Relaxed structures: Rh(001) on In2O3(01−12) (corundum structure)

The metal film is strained to fit the substrate, and the learned potential PET-MAD placed it. DFT then relaxed the substrate's upper half and the film's two nearest planes, with the rest of the film rigid.

The interface (24 In, 36 O and 36 Rh atoms), relaxed in r2SCAN+rVV10:
96
Lattice="5.4973 5.7782 0 -5.4973 5.7782 0 0 0 29.0636" pbc="T T F"
O 0.818 1.825 5.5
O -3.57 4.714 5.5
O 1.928 4.714 5.5
O 0.818 7.603 5.5
In 0.12 3.78 5.866
In -2.872 6.669 5.866
In 2.625 6.669 5.866
In 0.12 9.558 5.866
O -1.636 2.499 6.536
O -1.116 5.388 6.536
O 4.381 5.388 6.536
O -1.636 8.277 6.536
In -0.019 1.202 7.462
In -2.733 4.092 7.462
In 2.764 4.092 7.462
In -0.019 6.981 7.462
O 0.821 3.287 7.88
O -3.573 6.176 7.88
O 1.924 6.177 7.88
O 0.821 9.066 7.88
O -0.824 1.434 9.427
O -1.926 4.324 9.427
O 3.571 4.324 9.427
O -0.824 7.213 9.427
In 0 3.504 9.801
In -2.75 6.393 9.801
In 2.747 6.393 9.801
In 0 9.283 9.801
O 1.629 2.204 10.639
O -4.378 5.093 10.639
O 1.12 5.093 10.639
O 1.629 7.982 10.639
In 0.006 0.908 11.485
In -2.743 3.79 11.48
In 2.753 3.802 11.472
In 0 6.684 11.47
O -0.807 2.973 11.812
O -1.922 5.848 11.797
O 3.574 5.874 11.799
O -0.821 8.756 11.794
O 1.964 4.079 13.438
O 0.795 6.954 13.424
O 0.853 1.152 13.465
O -3.537 4.066 13.479
In 0.054 3.261 13.734
In -2.723 6.112 13.735
In 2.73 6.17 13.726
In 0.015 9.022 13.719
O -1.568 1.954 14.512
O 4.401 4.874 14.518
O -1.649 7.733 14.52
O -1.107 4.822 14.556
In 0.01 0.675 15.458
In -2.67 3.486 15.486
In 2.859 3.606 15.463
In -0.11 6.452 15.509
O 0.744 8.54 15.746
O 0.889 2.762 15.812
O 1.903 5.694 15.753
O -3.357 5.66 16.022
Rh -1.986 6.495 17.622
Rh 1.82 6.372 17.696
Rh -0.082 8.397 17.66
Rh 1.614 2.548 17.752
Rh -0.195 4.492 17.781
Rh -3.824 4.567 17.788
Rh -1.964 2.555 17.893
Rh 3.584 4.482 17.894
Rh -0.174 0.647 18.02
Rh -0.151 6.413 19.593
Rh -1.949 8.323 19.603
Rh 1.673 8.333 19.639
Rh -0.131 2.605 19.724
Rh -1.97 4.513 19.675
Rh 1.686 4.486 19.673
Rh 3.476 6.41 19.738
Rh -3.767 6.451 19.706
Rh -0.107 10.242 19.73
Rh -0.135 0.646 21.593
Rh -1.967 2.572 21.593
Rh 1.698 2.572 21.593
Rh -3.799 4.498 21.593
Rh -0.135 4.498 21.593
Rh 3.53 4.498 21.593
Rh -1.967 6.424 21.593
Rh 1.698 6.424 21.593
Rh -0.135 8.35 21.593
Rh -0.135 2.572 23.487
Rh -1.967 4.498 23.487
Rh 1.698 4.498 23.487
Rh -3.799 6.424 23.487
Rh -0.135 6.424 23.487
Rh 3.53 6.424 23.487
Rh -1.967 8.35 23.487
Rh 1.698 8.35 23.487
Rh -0.135 10.276 23.487

The substrate's slab alone (24 In and 36 O atoms), relaxed in r2SCAN+rVV10:
60
Lattice="5.4973 5.7782 0 -5.4973 5.7782 0 0 0 29.0636" pbc="T T F"
O 0.818 1.825 5.5
O -3.57 4.714 5.5
O 1.928 4.714 5.5
O 0.818 7.603 5.5
In 0.12 3.78 5.866
In -2.872 6.669 5.866
In 2.625 6.669 5.866
In 0.12 9.558 5.866
O -1.636 2.499 6.536
O -1.116 5.388 6.536
O 4.381 5.388 6.536
O -1.636 8.277 6.536
In -0.019 1.202 7.462
In -2.733 4.092 7.462
In 2.764 4.092 7.462
In -0.019 6.981 7.462
O 0.821 3.287 7.88
O -3.573 6.176 7.88
O 1.924 6.177 7.88
O 0.821 9.066 7.88
O -0.824 1.434 9.427
O -1.926 4.324 9.427
O 3.571 4.324 9.427
O -0.824 7.213 9.427
In 0 3.504 9.801
In -2.75 6.393 9.801
In 2.747 6.393 9.801
In 0 9.283 9.801
O 1.629 2.204 10.639
O -4.378 5.093 10.639
O 1.12 5.093 10.639
O 1.629 7.982 10.639
In -0.001 0.904 11.472
In -2.75 3.793 11.472
In 2.748 3.793 11.472
In -0.001 6.682 11.472
O -0.824 2.974 11.845
O -1.927 5.863 11.845
O 3.571 5.863 11.845
O -0.824 8.752 11.845
O 0.82 1.12 13.392
O -3.573 4.009 13.392
O 1.925 4.009 13.392
O 0.82 6.898 13.392
In -0.019 3.205 13.81
In -2.734 6.094 13.81
In 2.763 6.094 13.81
In -0.019 8.983 13.81
O -1.636 1.908 14.735
O -1.117 4.797 14.736
O 4.38 4.797 14.736
O -1.636 7.686 14.735
In 0.119 0.627 15.405
In -2.873 3.516 15.405
In 2.625 3.516 15.405
In 0.119 6.405 15.405
O 0.817 2.584 15.771
O -3.57 5.473 15.771
O 1.927 5.473 15.771
O 0.817 8.362 15.771

The strained film alone (36 Rh atoms), relaxed in r2SCAN+rVV10:
36
Lattice="5.4973 5.7782 0 -5.4973 5.7782 0 0 0 29.0636" pbc="T T F"
Rh -0.318 0.841 17.977
Rh -2.15 2.767 17.977
Rh 1.514 2.767 17.977
Rh -3.983 4.693 17.977
Rh -0.318 4.693 17.977
Rh 3.347 4.693 17.977
Rh -2.15 6.619 17.977
Rh 1.515 6.619 17.977
Rh -0.318 8.545 17.977
Rh -0.32 2.765 19.828
Rh -2.152 4.691 19.828
Rh 1.513 4.691 19.828
Rh -3.984 6.617 19.828
Rh -0.32 6.617 19.828
Rh 3.345 6.617 19.828
Rh -2.152 8.544 19.828
Rh 1.513 8.544 19.828
Rh -0.32 10.47 19.828
Rh -0.32 0.84 21.744
Rh -2.152 2.766 21.744
Rh 1.513 2.766 21.744
Rh -3.984 4.692 21.744
Rh -0.32 4.692 21.744
Rh 3.345 4.692 21.744
Rh -2.152 6.618 21.744
Rh 1.513 6.618 21.744
Rh -0.319 8.544 21.744
Rh -0.32 2.766 23.638
Rh -2.152 4.692 23.638
Rh 1.513 4.692 23.638
Rh -3.984 6.618 23.638
Rh -0.319 6.618 23.638
Rh 3.345 6.618 23.638
Rh -2.152 8.544 23.638
Rh 1.513 8.544 23.638
Rh -0.32 10.47 23.638
